Relaxed structures: P42/mnm TiO2(110) on R-3m CuInO2(01-12)

2 cells of TiO2(110) on 2 of CuInO2(01-12), with [001] along [01-1-1]; the film is strained by +3.0% and +1.7% in the plane and −0.8% along its normal. The learned potential PET-MAD placed the film on the substrate, for up to three pairs of terminations. DFT then relaxed up to 6 Å on each side of the interface, with the rest of the substrate held and the rest of the film rigid, and the same atoms of each slab alone.

The strained slab of P42/mnm TiO2(110) alone (48 O and 24 Ti atoms), relaxed in r2SCAN+rVV10:
72
Lattice="0 6.0915 0 -6.5986 0 0 0 0 32" pbc="T T F"
O -2.825 1.053 6.767
O -2.821 4.099 6.767
Ti -2.811 2.605 7.791
O -0.749 2.565 7.84
O -0.749 5.62 7.84
Ti -2.813 5.651 7.791
O -4.889 2.573 7.859
O -4.89 5.611 7.86
Ti -6.144 1.039 8.138
Ti -6.09 4.085 8.139
O -2.815 1.019 9.261
O -2.817 4.064 9.261
O -6.151 1.034 9.935
O -6.143 4.08 9.935
Ti -2.984 1.028 11.098
Ti -2.983 4.074 11.098
O -4.135 2.551 11.176
O -1.517 2.553 11.201
O -4.135 5.598 11.175
O -1.517 5.597 11.2
Ti -6.312 2.552 11.276
Ti -6.312 5.597 11.277
O -6.132 1.031 12.435
O -6.132 4.077 12.435
O -2.829 1.029 13.141
O -2.829 4.074 13.141
Ti -6.056 0.893 14.373
O -4.863 2.533 14.391
Ti -2.72 2.491 14.378
O -0.839 2.577 14.395
Ti -6.056 3.939 14.373
Ti -2.72 5.537 14.378
O -4.863 5.579 14.391
O -0.839 5.623 14.395
O -2.833 1.031 15.652
O -2.833 4.077 15.652
O -6.128 1.029 16.358
O -6.128 4.074 16.358
Ti -2.756 0.893 17.59
Ti -6.019 2.491 17.595
O -1.564 2.533 17.608
O -4.138 2.577 17.612
Ti -2.756 3.939 17.59
Ti -6.019 5.537 17.595
O -4.138 5.623 17.612
O -1.564 5.579 17.608
O -6.132 1.031 18.869
O -6.132 4.077 18.869
O -2.829 1.029 19.575
O -2.829 4.074 19.575
Ti -2.654 2.546 20.716
Ti -2.654 5.592 20.716
O -4.833 2.553 20.833
O -0.854 2.562 20.811
O -4.833 5.598 20.833
O -0.854 5.607 20.811
Ti -5.987 1.012 20.907
Ti -5.987 4.057 20.907
O -2.825 1.022 22.067
O -2.825 4.068 22.067
O -6.153 1.051 22.748
O -6.153 4.097 22.748
Ti -2.856 1.008 23.856
Ti -2.856 4.053 23.856
O -4.074 2.528 24.144
O -4.074 5.573 24.144
Ti -6.167 2.459 24.217
O -1.614 2.526 24.163
Ti -6.167 5.505 24.217
O -1.614 5.572 24.163
O -6.141 0.99 25.246
O -6.141 4.036 25.246
